Relaxed structures from a DFT study of Mo on Ga's site in Ga2O3 (C2/m)

They can include metastable forms and reference structures, such as a clean host or a free molecule. Learned potentials proposed many of the starting structures, and made any amorphous part.

A periodic cell (Ga67MoO102, charge +3), relaxed in HSE06:
170
Lattice="-3.3664 -4.563 -11.2802 -1.3865 -12.168 5.6401 -10.8923 6.084 -5.6401" pbc="T T T"
Ga -13.546 1.528 -15.267
O -13.092 -4.569 -13.471
O -13.082 -1.506 -13.501
O -13.054 1.553 -13.493
Ga -10.174 -3.051 -12.981
Ga -10.191 -0.039 -12.952
O -9.199 -1.54 -12.655
O -9.219 -4.575 -12.628
Ga -13.434 -3.017 -12.364
Ga -13.462 -6.082 -12.326
Ga -13.4 0.015 -12.342
O -11.533 -3.024 -11.689
O -11.53 -6.095 -11.595
O -5.411 -4.559 -11.64
O -11.532 0.005 -11.645
O -13.581 -7.594 -10.898
O -7.464 -6.081 -10.913
O -13.568 -4.592 -10.887
O -7.475 -3.057 -10.914
O -13.576 -1.527 -10.926
Ga -11.679 -7.724 -10.406
Ga -11.679 -4.46 -10.396
Ga -11.709 -10.7 -10.263
Ga -5.562 -6.075 -10.224
Ga -5.582 -3.045 -10.227
Ga -11.705 -1.488 -10.247
Ga -11.707 1.5 -10.216
O -9.847 -7.597 -9.869
O -3.648 -6.072 -9.911
O -9.845 -4.576 -9.868
O -9.804 -1.524 -9.908
O -9.798 1.527 -9.917
Ga -8.808 -6.087 -9.662
Ga -8.82 -9.127 -9.626
Ga -8.819 -3.045 -9.626
Ga -8.811 0.001 -9.62
O -12.049 -12.186 -9.083
O -12.055 -9.13 -9.121
O -5.919 -4.563 -9.061
O -12.054 -3.052 -9.108
O -5.94 -1.529 -9.077
O -12.056 -0.003 -9.062
O -5.922 -7.579 -9.049
O -12.069 3.001 -9.029
O -12.094 -6.088 -8.939
O -8.359 -12.159 -7.844
O -8.392 -9.103 -7.841
O -8.538 -6.084 -7.83
O -8.399 -3.065 -7.836
O -8.364 -0.013 -7.842
Ga -5.457 -13.662 -7.251
Ga -5.455 -10.628 -7.284
Ga -11.714 -9.26 -7.348
Ga -5.377 -7.588 -7.304
Mo -11.506 -6.087 -7.309
Ga -5.384 -4.555 -7.31
Ga -11.725 -2.916 -7.334
Ga -5.5 -1.536 -7.307
Ga -11.6 0.031 -7.285
Ga -11.59 3.041 -7.25
O -4.468 -12.148 -6.982
O -10.617 -10.66 -7.02
O -4.441 -9.125 -6.995
O -10.678 -7.631 -7.046
O -4.405 -6.067 -7.011
O -10.681 -4.543 -7.037
O -4.446 -3.014 -7.007
O -10.631 -1.513 -7.005
O -10.599 1.528 -6.993
O -10.606 4.571 -7.042
Ga -8.681 -13.687 -6.69
Ga -8.691 -10.649 -6.685
Ga -8.538 -7.622 -6.654
Ga -2.549 -3.031 -6.681
Ga -8.71 -1.521 -6.678
Ga -8.692 1.519 -6.695
Ga -8.543 -4.547 -6.649
O -12.835 -6.085 -6.18
O -6.81 -13.684 -5.984
O -6.804 -10.622 -5.998
O -12.941 -9.101 -5.987
O -6.734 -7.574 -6.007
O -6.736 -4.586 -6.011
O -6.819 -1.551 -5.996
O -6.819 1.517 -6.008
O -8.858 -12.154 -5.281
O -8.847 -9.082 -5.296
O -8.863 -6.083 -5.306
O -2.687 -4.543 -5.279
O -8.853 -3.085 -5.284
O -2.665 -1.465 -5.265
O -8.861 -0.021 -5.274
O -8.852 3.047 -5.295
Ga -6.974 -12.171 -4.585
Ga -6.934 -9.14 -4.578
Ga -6.9 -6.093 -4.574
Ga -6.934 -3.032 -4.581
Ga -6.973 -0.01 -4.6
Ga -6.96 3.027 -4.609
Ga -13.125 -7.684 -4.475
O -5.043 -15.209 -4.271
O -5.052 -12.169 -4.255
O -5.024 -9.127 -4.26
O -11.197 -7.596 -4.347
O -5.001 -6.09 -4.258
O -11.198 -4.564 -4.331
O -5.02 -3.041 -4.269
O -11.192 -1.52 -4.259
O -5.051 -0.006 -4.277
O -11.187 1.528 -4.249
Ga -4.064 -13.691 -3.974
Ga -4.054 -10.652 -3.974
Ga -10.195 -9.12 -3.996
Ga -4.016 -7.614 -3.975
Ga -10.198 -6.083 -3.98
Ga -4.025 -4.562 -3.974
Ga -10.2 -3.04 -3.982
Ga -4.053 -1.513 -3.973
Ga -10.2 0.004 -3.971
Ga -10.187 3.049 -3.993
O -7.275 -4.57 -3.458
O -7.301 1.511 -3.453
O -7.319 -10.644 -3.443
O -7.283 -7.607 -3.447
O -7.302 -1.531 -3.428
O -3.592 -13.661 -2.191
O -3.598 -10.669 -2.186
O -9.743 -9.124 -2.225
O -3.547 -7.628 -2.196
O -9.747 -6.094 -2.223
O -3.589 -4.565 -2.193
O -9.75 -3.045 -2.201
O -3.583 -1.519 -2.202
O -3.584 1.516 -2.21
Ga -6.884 -10.634 -1.67
Ga -6.83 -7.614 -1.666
Ga -6.794 -4.583 -1.694
Ga -6.826 -1.531 -1.664
O -5.922 -12.169 -1.372
O -5.851 -9.142 -1.375
O -5.828 -6.103 -1.38
O -11.999 -4.55 -1.394
O -5.851 -3.049 -1.346
Ga -4.075 -12.165 -1.061
Ga -10.078 -7.619 -1.056
Ga -10.094 -4.585 -1.076
Ga -3.954 -9.127 -1.036
Ga -3.922 -6.09 -1.044
Ga -3.925 -3.046 -1.045
Ga -3.929 0.003 -1.046
O -8.181 -7.612 -0.379
O -8.173 -4.595 -0.422
O -2.06 -9.147 -0.337
O -2.048 -6.077 -0.346
O -2.047 -3.034 -0.335
O -10.231 -6.079 0.341
O -4.061 -10.696 0.375
O -4.095 -7.614 0.368
O -4.105 -4.549 0.376
Ga -2.216 -7.552 1.073
Ga -2.215 -4.538 1.071
Ga -2.238 -10.547 1.166
O -6.426 -9.134 1.356
O -6.438 -6.084 1.364
Ga -5.453 -10.655 1.661
Ga -5.447 -7.607 1.66
O -2.492 -12.159 2.171
O -2.558 -6.053 2.227
O -2.568 -9.064 2.254
Ga -2.091 -12.161 3.99

A periodic cell (Ga67MoO102, charge +2, net moment 1 μB), relaxed in HSE06:
170
Lattice="-3.3664 -4.563 -11.2802 -1.3865 -12.168 5.6401 -10.8923 6.084 -5.6401" pbc="T T T"
Ga -13.563 1.518 -15.259
O -13.103 -4.563 -13.479
O -13.115 -1.519 -13.485
O -13.091 1.527 -13.487
Ga -10.197 -3.046 -12.936
Ga -10.197 -0.015 -12.944
O -9.212 -4.568 -12.639
O -9.204 -1.526 -12.649
Ga -13.449 -6.078 -12.322
Ga -13.422 -3.043 -12.325
Ga -13.418 0.006 -12.329
O -11.546 -6.085 -11.63
O -5.41 -4.572 -11.646
O -11.543 -3.043 -11.639
O -11.538 0.003 -11.646
O -13.61 -7.605 -10.908
O -7.454 -6.093 -10.945
O -13.598 -4.569 -10.91
O -7.46 -3.052 -10.921
O -13.596 -1.52 -10.92
Ga -5.562 -6.088 -10.259
Ga -11.713 -10.652 -10.242
Ga -11.728 -7.602 -10.249
Ga -11.713 -4.556 -10.236
Ga -5.58 -3.063 -10.229
Ga -11.707 -1.522 -10.229
Ga -11.712 1.515 -10.226
O -9.803 -7.606 -9.884
O -3.659 -6.089 -9.904
O -9.795 -4.554 -9.892
O -9.793 -1.521 -9.906
O -9.788 1.522 -9.927
Ga -8.82 -9.136 -9.721
Ga -8.821 -6.075 -9.721
Ga -8.798 -3.032 -9.62
Ga -8.815 -0.001 -9.608
O -12.04 -12.164 -9.078
O -12.025 -9.116 -9.071
O -5.937 -7.61 -9.095
O -12.028 -6.094 -9.067
O -5.938 -4.589 -9.072
O -12.046 -3.045 -9.072
O -5.925 -1.546 -9.067
O -12.04 -0.001 -9.075
O -12.032 3.042 -9.078
O -8.413 -9.099 -7.871
O -8.415 -6.11 -7.869
O -8.346 -12.182 -7.848
O -8.347 -3.028 -7.839
O -8.342 0.014 -7.841
Ga -5.354 -7.606 -7.373
Ga -5.456 -13.687 -7.299
Ga -5.455 -10.649 -7.307
Ga -11.642 -9.172 -7.303
Ga -11.644 -6.04 -7.3
Ga -5.459 -4.567 -7.304
Ga -11.594 -3.027 -7.298
Ga -5.464 -1.531 -7.293
Ga -11.583 0.006 -7.299
Ga -11.579 3.046 -7.301
O -4.474 -12.163 -7.003
O -10.59 -10.645 -7.02
O -4.458 -9.135 -6.997
O -10.568 -7.605 -6.975
O -4.455 -6.076 -7.001
O -10.597 -4.564 -7.014
O -4.476 -3.052 -7.004
O -10.597 -1.516 -7.005
O -10.592 1.526 -7.013
O -10.592 4.569 -7.02
Ga -8.681 -13.723 -6.693
Mo -8.674 -7.605 -6.716
Ga -2.561 -3.042 -6.689
Ga -8.689 -1.489 -6.682
Ga -8.684 1.531 -6.679
Ga -8.702 -10.74 -6.648
Ga -8.71 -4.47 -6.643
O -6.845 -7.602 -6.133
O -6.802 -13.688 -6
O -6.821 -10.607 -6.013
O -12.934 -9.116 -6.001
O -12.938 -6.095 -6.001
O -6.824 -4.604 -6.01
O -6.806 -1.528 -5.994
O -6.8 1.524 -5.994
O -8.849 -12.175 -5.266
O -8.865 -9.125 -5.301
O -8.869 -6.084 -5.3
O -2.702 -4.56 -5.283
O -8.857 -3.035 -5.259
O -2.714 -1.526 -5.28
O -8.851 0.006 -5.271
O -8.842 3.05 -5.281
Ga -6.961 -12.211 -4.575
Ga -13.114 -7.603 -4.583
Ga -6.964 -3.006 -4.578
Ga -6.966 0.015 -4.581
Ga -6.952 3.043 -4.591
Ga -6.936 -9.199 -4.536
Ga -6.938 -6.02 -4.54
O -5.056 -15.22 -4.266
O -5.057 -12.17 -4.27
O -5.045 -9.133 -4.289
O -11.175 -7.6 -4.304
O -5.046 -6.09 -4.293
O -11.184 -4.553 -4.283
O -5.057 -3.05 -4.274
O -11.194 -1.51 -4.263
O -5.053 -0.002 -4.273
O -11.186 1.527 -4.262
Ga -4.072 -13.697 -3.979
Ga -4.052 -10.658 -3.981
Ga -10.221 -9.125 -3.957
Ga -4.048 -7.611 -3.992
Ga -10.227 -6.073 -3.954
Ga -4.051 -4.564 -3.999
Ga -10.212 -3.027 -3.961
Ga -4.068 -1.524 -3.995
Ga -10.196 0.005 -3.974
Ga -10.183 3.042 -3.987
O -7.28 -7.607 -3.496
O -7.316 -10.679 -3.422
O -7.317 -4.537 -3.425
O -7.306 -1.507 -3.425
O -7.299 1.531 -3.427
O -3.601 -13.693 -2.206
O -3.595 -10.658 -2.208
O -9.717 -9.116 -2.207
O -3.601 -7.615 -2.218
O -9.721 -6.078 -2.204
O -3.597 -4.574 -2.226
O -9.74 -3.037 -2.193
O -3.592 -1.527 -2.225
O -3.587 1.508 -2.216
Ga -6.845 -7.607 -1.681
Ga -6.842 -1.518 -1.656
Ga -6.844 -10.659 -1.64
Ga -6.842 -4.554 -1.649
O -5.859 -12.18 -1.372
O -5.857 -9.128 -1.406
O -5.858 -6.084 -1.4
O -11.99 -4.56 -1.373
O -5.85 -3.039 -1.358
Ga -3.937 -9.133 -1.054
Ga -3.932 -6.096 -1.072
Ga -3.921 -3.048 -1.087
Ga -3.928 -0.009 -1.069
Ga -3.95 -12.175 -1.048
Ga -10.07 -7.599 -1.037
Ga -10.082 -4.557 -1.038
O -2.045 -9.13 -0.366
O -8.178 -7.598 -0.375
O -2.044 -6.083 -0.37
O -8.181 -4.558 -0.351
O -2.04 -3.046 -0.376
O -4.098 -7.605 0.349
O -4.091 -4.565 0.33
O -4.099 -10.653 0.355
O -10.233 -6.078 0.367
Ga -2.213 -7.599 1.045
Ga -2.195 -4.57 1.019
Ga -2.218 -10.635 1.053
O -6.425 -9.131 1.36
O -6.426 -6.094 1.373
Ga -5.444 -10.655 1.651
Ga -5.433 -7.619 1.651
O -2.531 -12.164 2.203
O -2.55 -9.118 2.206
O -2.57 -6.068 2.204
Ga -2.083 -12.165 3.982

A periodic cell (Ga67MoO102, charge +1, net moment 2 μB), relaxed in HSE06:
170
Lattice="-3.3664 -4.563 -11.2802 -1.3865 -12.168 5.6401 -10.8923 6.084 -5.6401" pbc="T T T"
Ga -13.563 1.518 -15.257
O -13.101 -4.564 -13.486
O -13.109 -1.519 -13.484
O -13.095 1.526 -13.484
Ga -10.201 -3.046 -12.939
Ga -10.201 -0.008 -12.938
O -9.213 -4.567 -12.653
O -9.211 -1.525 -12.649
Ga -13.44 -6.084 -12.331
Ga -13.432 -3.043 -12.329
Ga -13.429 0.004 -12.327
O -11.548 -6.088 -11.646
O -5.41 -4.568 -11.644
O -11.549 -3.04 -11.647
O -11.545 0.003 -11.644
O -13.604 -7.608 -10.917
O -7.461 -6.086 -10.93
O -13.601 -4.563 -10.921
O -7.461 -3.047 -10.92
O -13.599 -1.518 -10.92
Ga -11.715 -10.65 -10.236
Ga -11.719 -7.6 -10.246
Ga -5.571 -6.086 -10.239
Ga -11.716 -4.55 -10.246
Ga -5.571 -3.052 -10.232
Ga -11.713 -1.517 -10.233
Ga -11.718 1.518 -10.225
O -9.8 -7.598 -9.887
O -3.66 -6.087 -9.906
O -9.805 -4.546 -9.921
O -9.801 -1.516 -9.911
O -9.801 1.515 -9.912
Ga -8.82 -9.129 -9.685
Ga -8.817 -6.062 -9.665
Ga -8.808 -3.032 -9.629
Ga -8.814 -0.003 -9.61
O -12.043 -12.166 -9.073
O -12.041 -9.12 -9.078
O -5.924 -7.609 -9.073
O -12.058 -6.077 -9.092
O -5.915 -4.571 -9.075
O -12.056 -3.037 -9.077
O -5.91 -1.532 -9.073
O -12.054 0.001 -9.072
O -12.039 3.044 -9.072
O -8.39 -9.132 -7.859
O -8.366 -6.032 -7.88
O -8.347 -3.017 -7.853
O -8.353 -12.184 -7.843
O -8.345 0.011 -7.842
Ga -5.451 -13.691 -7.299
Ga -5.447 -10.652 -7.301
Ga -11.642 -9.151 -7.302
Ga -5.398 -7.602 -7.321
Ga -11.644 -6.04 -7.321
Ga -5.458 -4.564 -7.301
Ga -11.598 -3.025 -7.302
Ga -5.458 -1.524 -7.297
Ga -11.591 0.008 -7.298
Ga -11.588 3.046 -7.294
O -4.463 -12.17 -7.01
O -10.602 -10.64 -7.014
O -4.458 -9.132 -7.004
O -10.645 -7.589 -7.021
O -4.455 -6.074 -7.004
O -10.61 -4.554 -7.018
O -4.472 -3.046 -7.006
O -10.602 -1.513 -7.01
O -10.599 1.526 -7.009
O -10.596 4.566 -7.015
Ga -8.684 -13.717 -6.688
Mo -8.705 -7.634 -6.674
Ga -8.696 -4.508 -6.697
Ga -2.561 -3.042 -6.683
Ga -8.69 -1.501 -6.685
Ga -8.687 1.526 -6.676
Ga -8.7 -10.726 -6.647
O -6.796 -13.691 -6.002
O -6.803 -10.642 -6.009
O -12.945 -9.125 -5.994
O -6.783 -7.619 -6.024
O -12.942 -6.085 -6.001
O -6.808 -4.582 -6.001
O -6.801 -1.524 -6.001
O -6.797 1.522 -5.997
O -8.85 -12.183 -5.266
O -8.852 -9.184 -5.256
O -8.863 -6.084 -5.285
O -2.709 -4.56 -5.276
O -8.854 -3.042 -5.279
O -2.713 -1.523 -5.275
O -8.851 0.003 -5.274
O -8.846 3.046 -5.273
Ga -6.949 -12.19 -4.584
Ga -6.929 -9.163 -4.559
Ga -13.105 -7.605 -4.587
Ga -6.931 -6.054 -4.562
Ga -6.962 -3.029 -4.594
Ga -6.961 0.005 -4.588
Ga -6.956 3.041 -4.589
O -5.045 -15.215 -4.268
O -5.04 -12.172 -4.27
O -5.031 -9.132 -4.269
O -11.17 -7.61 -4.294
O -5.035 -6.087 -4.272
O -11.182 -4.561 -4.277
O -5.051 -3.047 -4.269
O -11.187 -1.518 -4.268
O -5.049 -0.002 -4.271
O -11.184 1.523 -4.265
Ga -4.056 -13.695 -3.978
Ga -4.042 -10.657 -3.977
Ga -10.215 -9.139 -3.952
Ga -4.042 -7.609 -3.98
Ga -10.214 -6.08 -3.958
Ga -4.05 -4.561 -3.983
Ga -10.2 -3.037 -3.978
Ga -4.063 -1.523 -3.986
Ga -10.196 0.001 -3.979
Ga -10.191 3.042 -3.981
O -7.288 -7.604 -3.457
O -7.289 -10.666 -3.427
O -7.306 -4.555 -3.432
O -7.301 -1.519 -3.435
O -7.298 1.523 -3.432
O -3.595 -13.693 -2.202
O -3.591 -10.654 -2.202
O -9.728 -9.122 -2.196
O -3.596 -7.609 -2.205
O -9.728 -6.083 -2.199
O -3.595 -4.566 -2.21
O -9.736 -3.044 -2.205
O -3.593 -1.526 -2.215
O -3.59 1.51 -2.211
Ga -6.841 -7.605 -1.664
Ga -6.84 -4.559 -1.656
Ga -6.838 -1.522 -1.663
Ga -6.838 -10.653 -1.646
O -5.852 -12.175 -1.368
O -5.852 -9.126 -1.383
O -5.852 -6.083 -1.379
O -11.988 -4.564 -1.372
O -5.85 -3.043 -1.362
Ga -3.931 -6.09 -1.056
Ga -3.928 -3.043 -1.063
Ga -3.931 -0.008 -1.056
Ga -3.944 -12.172 -1.042
Ga -3.936 -9.13 -1.046
Ga -10.073 -7.602 -1.034
Ga -10.077 -4.559 -1.041
O -2.046 -9.125 -0.363
O -8.18 -7.602 -0.364
O -2.044 -6.081 -0.362
O -8.18 -4.561 -0.357
O -2.043 -3.043 -0.362
O -4.099 -10.648 0.363
O -4.098 -7.603 0.362
O -10.236 -6.083 0.368
O -4.092 -4.562 0.35
Ga -2.211 -10.641 1.049
Ga -2.209 -7.602 1.048
Ga -2.199 -4.565 1.04
O -6.429 -9.129 1.368
O -6.43 -6.089 1.377
Ga -5.444 -10.652 1.657
Ga -5.439 -7.613 1.658
O -2.53 -12.168 2.204
O -2.545 -9.123 2.206
O -2.556 -6.077 2.208
Ga -2.084 -12.167 3.983

A periodic cell (Ga67MoO102, charge +3), relaxed in DD-r2SCAN (26.5% exact exchange):
170
Lattice="-3.3153 -4.5262 -11.2031 -1.3831 -12.0698 5.6015 -10.7797 6.0349 -5.6015" pbc="T T T"
Ga -13.391 1.514 -15.16
O -12.941 -4.532 -13.378
O -12.931 -1.493 -13.407
O -12.902 1.541 -13.399
Ga -10.066 -3.029 -12.892
Ga -10.081 -0.042 -12.862
O -9.092 -1.53 -12.572
O -9.113 -4.541 -12.545
Ga -13.289 -2.993 -12.277
Ga -13.255 0.015 -12.256
Ga -13.315 -6.033 -12.24
O -5.341 -4.524 -11.557
O -11.406 -2.999 -11.604
O -11.404 0.005 -11.561
O -11.404 -6.046 -11.512
O -13.436 -1.515 -10.854
O -13.44 -7.533 -10.824
O -7.38 -6.033 -10.844
O -13.428 -4.555 -10.814
O -7.391 -3.034 -10.844
Ga -11.557 -7.659 -10.329
Ga -11.556 -4.427 -10.32
Ga -11.586 -10.612 -10.193
Ga -5.498 -6.027 -10.155
Ga -5.518 -3.022 -10.158
Ga -11.582 -1.478 -10.177
Ga -11.585 1.487 -10.145
O -9.74 -7.537 -9.8
O -3.604 -6.024 -9.838
O -9.738 -4.539 -9.799
O -9.7 -1.511 -9.838
O -9.695 1.515 -9.845
Ga -8.719 -9.055 -9.56
Ga -8.706 -6.038 -9.597
Ga -8.717 -3.019 -9.56
Ga -8.709 0.001 -9.554
O -11.934 -9.055 -9.055
O -11.93 -12.087 -9.019
O -5.866 -7.518 -8.986
O -5.864 -4.528 -8.997
O -11.934 -3.029 -9.044
O -5.881 -1.518 -9.015
O -11.938 -0.005 -9
O -11.95 2.977 -8.966
O -11.964 -6.039 -8.88
O -8.262 -12.064 -7.791
O -8.295 -9.033 -7.789
O -8.461 -6.035 -7.776
O -8.301 -3.038 -7.784
O -8.266 -0.012 -7.789
Ga -11.6 -9.191 -7.296
Ga -5.324 -7.527 -7.253
Mo -11.376 -6.039 -7.255
Ga -5.331 -4.518 -7.259
Ga -11.61 -2.889 -7.283
Ga -5.445 -1.522 -7.258
Ga -5.401 -13.552 -7.203
Ga -5.401 -10.543 -7.235
Ga -11.487 0.034 -7.235
Ga -11.477 3.018 -7.201
O -10.506 -10.578 -6.973
O -10.56 -7.582 -6.992
O -4.355 -6.018 -6.966
O -10.563 -4.494 -6.985
O -4.394 -2.989 -6.962
O -10.52 -1.498 -6.959
O -10.496 4.535 -6.995
O -4.415 -12.05 -6.936
O -4.389 -9.052 -6.949
O -10.488 1.517 -6.948
Ga -8.589 -13.58 -6.644
Ga -8.6 -10.566 -6.64
Ga -8.458 -7.566 -6.609
Ga -8.463 -4.507 -6.603
Ga -2.517 -3.006 -6.633
Ga -8.619 -1.506 -6.633
Ga -8.6 1.507 -6.648
O -12.7 -6.036 -6.128
O -6.732 -10.538 -5.953
O -6.667 -7.513 -5.964
O -6.669 -4.55 -5.968
O -6.747 -1.538 -5.952
O -6.745 1.504 -5.962
O -6.737 -13.575 -5.94
O -12.81 -9.027 -5.941
O -8.762 -9.011 -5.263
O -8.783 -6.035 -5.273
O -8.768 -3.059 -5.251
O -8.766 3.022 -5.26
O -8.772 -12.058 -5.249
O -2.66 -4.507 -5.246
O -2.637 -1.453 -5.233
O -8.776 -0.02 -5.242
Ga -6.906 -12.074 -4.555
Ga -6.868 -3.009 -4.55
Ga -6.905 -0.01 -4.569
Ga -6.892 3.002 -4.577
Ga -6.869 -9.066 -4.548
Ga -6.837 -6.044 -4.546
Ga -12.997 -7.621 -4.447
O -11.087 -7.534 -4.311
O -11.088 -4.529 -4.295
O -4.996 -15.088 -4.236
O -5.004 -12.071 -4.222
O -4.978 -9.053 -4.228
O -4.955 -6.042 -4.227
O -4.973 -3.019 -4.239
O -11.085 -1.509 -4.225
O -5.003 -0.008 -4.246
O -11.082 1.516 -4.215
Ga -10.091 -9.047 -3.966
Ga -10.096 -3.015 -3.952
Ga -10.083 3.024 -3.964
Ga -4.02 -13.582 -3.946
Ga -4.011 -10.566 -3.947
Ga -3.972 -7.552 -3.947
Ga -10.092 -6.034 -3.946
Ga -3.981 -4.527 -3.946
Ga -4.008 -1.503 -3.947
Ga -10.096 0.004 -3.942
O -7.257 -10.559 -3.419
O -7.223 -7.545 -3.423
O -7.216 -4.534 -3.434
O -7.241 -1.519 -3.404
O -7.239 1.498 -3.429
O -3.546 -13.551 -2.177
O -3.552 -10.584 -2.173
O -9.642 -9.05 -2.208
O -3.504 -7.568 -2.181
O -9.645 -6.044 -2.203
O -3.547 -4.53 -2.179
O -9.649 -3.021 -2.184
O -3.541 -1.509 -2.189
O -3.541 1.502 -2.197
Ga -6.825 -10.549 -1.659
Ga -6.773 -7.554 -1.656
Ga -6.738 -4.548 -1.683
Ga -6.771 -1.521 -1.653
O -5.863 -12.072 -1.366
O -5.795 -9.07 -1.369
O -5.773 -6.056 -1.375
O -11.885 -4.513 -1.385
O -5.796 -3.026 -1.341
Ga -4.031 -12.067 -1.054
Ga -9.998 -4.547 -1.064
Ga -3.917 -9.054 -1.028
Ga -9.983 -7.558 -1.046
Ga -3.886 -6.042 -1.036
Ga -3.889 -3.023 -1.039
Ga -3.893 0.001 -1.04
O -8.105 -7.552 -0.371
O -8.097 -4.558 -0.412
O -2.041 -9.074 -0.329
O -2.029 -6.029 -0.339
O -2.029 -3.011 -0.329
O -10.142 -6.03 0.339
O -4.029 -10.611 0.368
O -4.063 -7.553 0.362
O -4.073 -4.514 0.368
Ga -2.203 -7.493 1.066
Ga -2.202 -4.503 1.063
Ga -2.223 -10.464 1.156
O -6.373 -9.061 1.349
O -6.386 -6.036 1.357
Ga -5.403 -10.571 1.648
Ga -5.398 -7.547 1.649
O -2.482 -12.061 2.157
O -2.558 -8.993 2.238
O -2.551 -6.005 2.212
Ga -2.087 -12.062 3.962

A periodic cell (Ga67MoO102, charge +2, net moment 1 μB), relaxed in DD-r2SCAN (26.5% exact exchange):
170
Lattice="-3.3153 -4.5262 -11.2031 -1.3831 -12.0698 5.6015 -10.7797 6.0349 -5.6015" pbc="T T T"
Ga -13.403 1.507 -15.152
O -12.947 -4.526 -13.386
O -12.959 -1.505 -13.391
O -12.934 1.518 -13.393
Ga -10.083 -0.015 -12.854
Ga -10.083 -3.021 -12.847
O -9.1 -4.531 -12.555
O -9.092 -1.514 -12.564
Ga -13.297 -6.029 -12.236
Ga -13.272 -3.018 -12.239
Ga -13.268 0.007 -12.242
O -5.335 -4.534 -11.56
O -11.41 -3.017 -11.555
O -11.406 0.005 -11.561
O -11.412 -6.036 -11.546
O -7.366 -6.043 -10.872
O -13.464 -7.542 -10.836
O -13.452 -4.531 -10.838
O -7.373 -3.027 -10.849
O -13.45 -1.507 -10.847
Ga -11.585 -10.567 -10.172
Ga -11.598 -7.54 -10.18
Ga -5.494 -6.038 -10.185
Ga -11.586 -4.517 -10.167
Ga -5.51 -3.037 -10.158
Ga -11.58 -1.508 -10.159
Ga -11.586 1.504 -10.154
O -9.681 1.511 -9.855
O -9.693 -7.543 -9.807
O -3.61 -6.038 -9.831
O -9.688 -4.515 -9.822
O -9.685 -1.506 -9.835
Ga -8.716 -9.064 -9.652
Ga -8.716 -6.023 -9.653
Ga -8.693 -3.005 -9.554
Ga -8.709 0 -9.541
O -11.918 -12.065 -9.013
O -11.904 -9.042 -9.01
O -5.875 -7.547 -9.025
O -11.908 -6.043 -9.007
O -5.874 -4.55 -9.008
O -11.924 -3.019 -9.008
O -5.861 -1.531 -9.005
O -11.919 0 -9.01
O -11.91 3.019 -9.012
O -8.246 -12.085 -7.794
O -8.308 -9.034 -7.818
O -8.31 -6.05 -7.817
O -8.247 -3.001 -7.786
O -8.241 0.015 -7.787
Ga -5.393 -10.564 -7.254
Ga -11.532 -9.101 -7.254
Ga -5.296 -7.543 -7.313
Ga -11.534 -5.986 -7.252
Ga -5.398 -4.527 -7.252
Ga -5.395 -13.577 -7.248
Ga -11.477 -3.001 -7.247
Ga -5.404 -1.516 -7.243
Ga -11.467 0.007 -7.247
Ga -11.462 3.022 -7.248
O -4.415 -12.066 -6.957
O -10.478 -10.557 -6.974
O -4.398 -6.024 -6.954
O -10.485 -4.527 -6.969
O -4.419 -3.024 -6.958
O -10.483 -1.503 -6.959
O -10.478 1.515 -6.966
O -10.477 4.533 -6.973
O -4.4 -9.062 -6.95
O -10.466 -7.543 -6.931
Mo -8.588 -7.542 -6.672
Ga -8.585 -13.612 -6.645
Ga -8.606 -10.654 -6.605
Ga -8.614 -4.432 -6.601
Ga -2.524 -3.015 -6.639
Ga -8.594 -1.475 -6.635
Ga -8.589 1.52 -6.631
O -6.762 -7.54 -6.073
O -6.723 -13.577 -5.954
O -6.743 -10.523 -5.967
O -12.8 -9.041 -5.953
O -12.805 -6.044 -5.953
O -6.746 -4.563 -5.965
O -6.729 -1.514 -5.95
O -6.722 1.512 -5.948
O -8.774 -9.055 -5.265
O -8.778 -6.029 -5.264
O -8.758 -12.076 -5.234
O -2.67 -4.522 -5.248
O -8.767 -3.009 -5.227
O -2.682 -1.512 -5.245
O -8.761 0.008 -5.238
O -8.752 3.027 -5.246
Ga -6.894 0.014 -4.55
Ga -6.881 3.019 -4.559
Ga -6.888 -12.109 -4.545
Ga -6.863 -9.12 -4.506
Ga -12.983 -7.54 -4.549
Ga -6.865 -5.974 -4.51
Ga -6.891 -2.983 -4.548
O -4.99 -9.057 -4.255
O -11.061 -7.537 -4.271
O -4.991 -6.041 -4.259
O -5.002 -15.096 -4.232
O -5.002 -12.07 -4.237
O -11.072 -4.514 -4.249
O -5.003 -3.026 -4.241
O -11.082 -1.496 -4.229
O -5 -0.002 -4.239
O -11.075 1.516 -4.227
Ga -4 -10.571 -3.952
Ga -3.995 -7.549 -3.961
Ga -4 -4.527 -3.968
Ga -4.018 -1.512 -3.965
Ga -10.074 3.019 -3.957
Ga -4.02 -13.584 -3.949
Ga -10.112 -9.051 -3.926
Ga -10.117 -6.021 -3.924
Ga -10.102 -3 -3.933
Ga -10.088 0.007 -3.945
O -7.214 -7.545 -3.468
O -7.248 -10.59 -3.399
O -7.249 -4.502 -3.402
O -7.239 -1.496 -3.401
O -7.232 1.518 -3.402
O -3.552 -13.581 -2.189
O -3.546 -10.571 -2.191
O -9.613 -9.041 -2.19
O -3.553 -7.553 -2.201
O -9.616 -6.028 -2.187
O -3.55 -4.536 -2.209
O -9.634 -3.012 -2.178
O -3.545 -1.515 -2.209
O -3.54 1.496 -2.2
Ga -6.782 -7.545 -1.668
Ga -6.781 -10.571 -1.63
Ga -6.779 -4.517 -1.639
Ga -6.779 -1.505 -1.646
O -5.798 -12.079 -1.365
O -5.796 -9.054 -1.397
O -5.797 -6.034 -1.391
O -11.871 -4.522 -1.365
O -5.79 -3.014 -1.349
Ga -3.89 -6.046 -1.062
Ga -3.88 -3.023 -1.076
Ga -3.886 -0.008 -1.06
Ga -3.91 -12.075 -1.037
Ga -3.896 -9.058 -1.044
Ga -9.971 -7.537 -1.027
Ga -9.982 -4.519 -1.028
O -2.022 -9.055 -0.358
O -8.096 -7.536 -0.366
O -2.021 -6.033 -0.361
O -2.017 -3.02 -0.365
O -8.099 -4.521 -0.344
O -4.062 -7.543 0.345
O -4.055 -4.527 0.326
O -4.064 -10.565 0.351
O -10.139 -6.028 0.362
Ga -2.199 -10.548 1.047
Ga -2.195 -7.536 1.039
Ga -2.179 -4.531 1.016
O -6.37 -9.058 1.355
O -6.37 -6.046 1.367
Ga -5.391 -10.569 1.642
Ga -5.379 -7.558 1.641
O -2.517 -12.064 2.19
O -2.537 -9.043 2.193
O -2.558 -6.018 2.192
Ga -2.074 -12.066 3.957
